Relaxed crystal structures

Cu3SiO4 (P4/n), relaxed in r2SCAN+U:
{"group": "P4/n", "origin": 2, "cell": {"a": 6.235, "c": 4.933}, "sites": [["Cu", "2c", 0.25, 0.25, 0.1478], ["Cu", "4e", 0, 0, 0.5], ["Si", "2a", 0.25, 0.75, 0], ["O", "8g", 0.5506, 0.3266, 0.191]]}

Cu3SiO4 (C2), relaxed in r2SCANh:
{"group": "C2", "cell": {"a": 9.95, "b": 4.401, "c": 4.402, "beta": 114.71}, "sites": [["Cu", "2a", 0, 0, 0], ["Cu", "4c", 0.2499, 0.4547, 0.2375], ["Si", "2b", 0, 0.507, 0.5], ["O", "4c", 0.1012, 0.2894, 0.8103], ["O", "4c", 0.1022, 0.7227, 0.3787]]}

Cu3SiO4 (P4/n), relaxed in r2SCANh:
{"group": "P4/n", "origin": 2, "cell": {"a": 6.212, "c": 4.905}, "sites": [["Cu", "2c", 0.25, 0.25, 0.148], ["Cu", "4e", 0, 0, 0.5], ["Si", "2a", 0.25, 0.75, 0], ["O", "8g", 0.5505, 0.3291, 0.1909]]}

Cu2VO5 (P21/c), relaxed in r2SCAN+U:
{"group": "P2_1/n", "cell": {"a": 9.188, "b": 8.179, "c": 5.593, "beta": 92.64}, "sites": [["Cu", "4e", -0.0002, 0.0018, 0.2476], ["Cu", "4e", 0.0974, 0.3568, 0.9794], ["V", "4e", 0.7473, 0.2732, 0.0186], ["O", "4e", 0.0727, 0.1215, 0.0016], ["O", "4e", 0.5724, 0.3736, 0.0059], ["O", "4e", 0.8975, 0.4061, 0.0372], ["O", "4e", 0.7571, 0.1555, 0.2642], ["O", "4e", 0.7553, 0.1561, 0.7806]]}
